Relaxed structures: P-43m Cu3VS4(110) on F-43m AlSb(110)

2 cells of Cu3VS4(110) on 3 of AlSb(110), with [1-10] along [1-1-2]; the film is strained by −0.1% and −0.1% in the plane and +0.2% along its normal. The learned potential PET-MAD placed the film on the substrate, for up to three pairs of terminations. DFT then relaxed up to 6 Å on each side of the interface, with the rest of the substrate held and the rest of the film rigid, and the same atoms of each slab alone.

The interface (33 Al, 36 Cu, 48 S, 33 Sb and 12 V atoms), relaxed in r2SCAN+rVV10:
162
Lattice="4.3594 6.1652 0 -8.7189 6.1652 0 0 0 60.48" pbc="T T F"
Sb -2.184 1.735 7.074
Sb -6.543 7.9 7.074
Sb -2.184 7.9 7.074
Al -0.007 0.486 7.884
Al -4.366 6.652 7.884
Al -0.007 6.652 7.884
Al -2.177 3.056 9.402
Al -6.537 9.221 9.402
Al -2.177 9.221 9.402
Sb -4.357 4.606 9.541
Sb 0.002 4.606 9.541
Sb -4.357 10.772 9.541
Al -0.001 0.02 11.7
Sb -2.178 1.57 11.655
Al -4.36 6.186 11.7
Al -0.001 6.186 11.7
Sb -6.538 7.736 11.655
Sb -2.178 7.736 11.655
Al -2.18 3.083 13.857
Al 2.18 3.083 13.857
Sb -4.359 4.624 13.857
Sb 0 4.624 13.857
Al -2.18 9.248 13.857
Sb -4.359 10.789 13.857
Al 0 0 16.037
Sb -2.18 1.541 16.037
Al -4.359 6.165 16.037
Al 0 6.165 16.037
Sb -6.539 7.707 16.037
Sb -2.18 7.707 16.037
Al -2.18 3.083 18.217
Al 2.18 3.083 18.217
Sb -4.359 4.624 18.217
Sb 0 4.624 18.217
Al -2.18 9.248 18.217
Sb -4.359 10.789 18.217
Al 0 0 20.396
Sb -2.18 1.541 20.396
Al -4.359 6.165 20.396
Al 0 6.165 20.396
Sb -6.539 7.707 20.396
Sb -2.18 7.707 20.396
Al -2.18 3.083 22.576
Al 2.18 3.083 22.576
Sb -4.359 4.624 22.576
Sb 0 4.624 22.576
Al -2.18 9.248 22.576
Sb -4.359 10.789 22.576
Al -4.343 6.154 24.737
Al 4.312 6.165 24.749
Sb -2.163 7.682 24.691
Sb -2.168 1.587 24.796
Al 0.032 6.158 24.781
Sb -6.562 7.678 24.758
Sb -4.293 4.482 26.842
Al -2.258 9.32 26.757
Sb -4.481 10.739 26.901
Al 2.092 2.978 26.99
Sb 0.05 4.721 27.049
Al -2.031 3.024 27.073
Al -4.353 6.559 28.389
Al -0.01 6.589 29.029
Sb -2.224 8.058 29.011
Sb -6.705 7.594 29.187
Al -4.407 12.046 29.209
Sb -1.961 1.663 29.432
Cu -4.526 7.954 30.423
S -0.983 5.624 30.924
S -4.579 10.2 30.894
Cu -0.811 3.374 31.072
S -4.075 6.831 32.37
S 2.242 6.413 32.567
Cu -1.822 7.047 32.645
V -3.711 9.003 32.619
Cu 2.738 4.238 32.677
V 0.355 5.388 32.674
S 0.649 3.184 32.772
S -1.604 9.35 32.76
S -0.694 6.173 34.452
Cu -4.963 7.29 34.46
S -4.792 9.572 34.456
S -2.746 3.19 34.633
Cu -0.573 3.898 34.563
S -7.036 6.359 34.623
Cu 1.41 7.086 34.559
Cu -2.606 10.226 34.589
Cu 0.471 0.907 36.421
V -1.699 2.467 36.434
Cu -3.789 4.138 36.426
V -5.991 5.646 36.425
S -3.929 6.417 36.376
S 2.636 6.428 36.415
S 0.392 3.182 36.459
S -1.593 9.599 36.475
S -2.706 3.256 38.227
S -7.066 6.338 38.227
Cu -0.576 4.064 38.318
Cu -4.936 7.147 38.318
Cu 1.608 7.144 38.318
Cu -2.752 10.227 38.318
S -0.526 6.343 38.41
S -4.885 9.425 38.41
S 0.514 3.397 40.209
Cu 2.694 4.071 40.214
V 0.513 5.605 40.211
S 2.592 6.346 40.213
S -3.846 6.479 40.209
Cu -1.665 7.153 40.214
V -3.847 8.688 40.211
S -1.768 9.429 40.213
S -0.526 6.338 42.014
S -4.886 9.421 42.014
Cu -0.572 4.062 42.104
Cu -4.931 7.144 42.104
Cu 1.604 7.147 42.104
Cu -2.756 10.229 42.104
S -2.705 3.26 42.196
S -7.065 6.343 42.196
Cu 0.514 0.988 44
V -1.667 2.522 43.997
S 0.412 3.264 43.999
Cu -3.845 4.071 44
V -6.027 5.605 43.997
S -3.947 6.346 43.999
S 2.693 6.479 43.996
S -1.666 9.562 43.996
S -2.706 3.256 45.8
S -7.066 6.338 45.8
Cu -0.576 4.064 45.89
Cu -4.936 7.147 45.89
Cu 1.608 7.144 45.89
Cu -2.752 10.227 45.89
S -0.526 6.343 45.982
S -4.885 9.425 45.982
S 0.514 3.397 47.782
Cu 2.694 4.071 47.786
V 0.513 5.605 47.783
S 2.592 6.346 47.785
S -3.846 6.479 47.782
Cu -1.665 7.153 47.786
V -3.847 8.688 47.783
S -1.768 9.429 47.785
S -0.527 6.338 49.582
S -4.886 9.42 49.582
Cu -0.529 4.048 49.703
Cu -4.888 7.13 49.703
Cu 1.594 7.179 49.662
Cu -2.766 10.262 49.662
S -2.681 3.285 49.793
S -7.04 6.368 49.793
S 2.688 6.411 51.505
S -1.671 9.494 51.505
Cu 0.505 0.961 51.6
V -1.65 2.533 51.596
S 0.371 3.246 51.633
Cu -3.854 4.043 51.6
V -6.009 5.615 51.596
S -3.988 6.328 51.633
Cu 1.357 7.199 53.035
Cu -3.002 10.282 53.035
S -2.78 3.163 53.403
S -7.139 6.246 53.403

The strained slab of P-43m Cu3VS4(110) alone (36 Cu, 48 S and 12 V atoms), relaxed in r2SCAN+rVV10:
96
Lattice="4.3594 6.1652 0 -8.7189 6.1652 0 0 0 35.84" pbc="T T F"
S -0.596 6.256 6.638
S -4.955 9.338 6.638
Cu -0.717 4.111 6.907
Cu -5.076 7.194 6.907
Cu 2.684 4.042 8.446
V 0.52 5.606 8.446
S 2.556 6.315 8.402
Cu -1.676 7.124 8.446
V -3.84 8.689 8.446
S -1.803 9.397 8.402
S 0.5 3.334 8.53
S -3.859 6.417 8.53
S -0.506 6.36 10.255
Cu 1.649 7.124 10.32
S -4.866 9.443 10.255
Cu -2.711 10.206 10.32
S -2.696 3.248 10.443
Cu -0.577 4.096 10.385
S -7.056 6.331 10.443
Cu -4.936 7.178 10.385
Cu 0.52 0.973 12.242
V -1.661 2.511 12.244
Cu -3.839 4.056 12.242
V -6.021 5.593 12.244
S 2.701 6.473 12.241
S -1.658 9.555 12.241
S 0.419 3.253 12.252
S -3.94 6.335 12.252
S -2.702 3.247 14.044
S -7.062 6.33 14.044
Cu -0.572 4.055 14.134
Cu -4.932 7.138 14.134
Cu 1.612 7.135 14.134
Cu -2.748 10.218 14.134
S -0.522 6.334 14.226
S -4.881 9.416 14.226
S 0.517 3.388 16.026
Cu 2.698 4.062 16.03
V 0.516 5.596 16.027
S 2.596 6.337 16.029
S -3.842 6.47 16.026
Cu -1.661 7.144 16.03
V -3.843 8.679 16.027
S -1.764 9.42 16.029
S -0.522 6.33 17.83
S -4.882 9.412 17.83
Cu -0.568 4.053 17.92
Cu -4.927 7.135 17.92
Cu 1.607 7.138 17.92
Cu -2.752 10.221 17.92
S -2.701 3.251 18.012
S -7.061 6.334 18.012
Cu 0.518 0.979 19.816
V -1.663 2.513 19.814
S 0.416 3.255 19.815
Cu -3.841 4.062 19.816
V -6.023 5.596 19.814
S -3.944 6.337 19.815
S 2.697 6.47 19.812
S -1.662 9.553 19.812
S -2.702 3.247 21.616
S -7.062 6.33 21.616
Cu -0.572 4.055 21.706
Cu -4.932 7.138 21.706
Cu 1.612 7.135 21.706
Cu -2.748 10.218 21.706
S -0.522 6.334 21.798
S -4.881 9.416 21.798
S 0.517 3.388 23.598
Cu 2.698 4.062 23.603
V 0.516 5.596 23.6
S 2.596 6.337 23.602
S -3.842 6.47 23.598
Cu -1.661 7.144 23.603
V -3.843 8.679 23.6
S -1.764 9.42 23.602
S -0.523 6.329 25.398
S -4.882 9.411 25.398
Cu -0.525 4.039 25.519
Cu -4.884 7.121 25.519
Cu 1.597 7.17 25.479
Cu -2.762 10.253 25.479
S -2.677 3.277 25.609
S -7.037 6.359 25.609
S 2.692 6.402 27.322
S -1.667 9.485 27.322
Cu 0.509 0.952 27.417
V -1.646 2.524 27.412
S 0.375 3.237 27.449
Cu -3.85 4.034 27.417
V -6.006 5.607 27.412
S -3.985 6.319 27.449
Cu 1.361 7.19 28.852
Cu -2.998 10.273 28.852
S -2.776 3.154 29.219
S -7.135 6.237 29.219
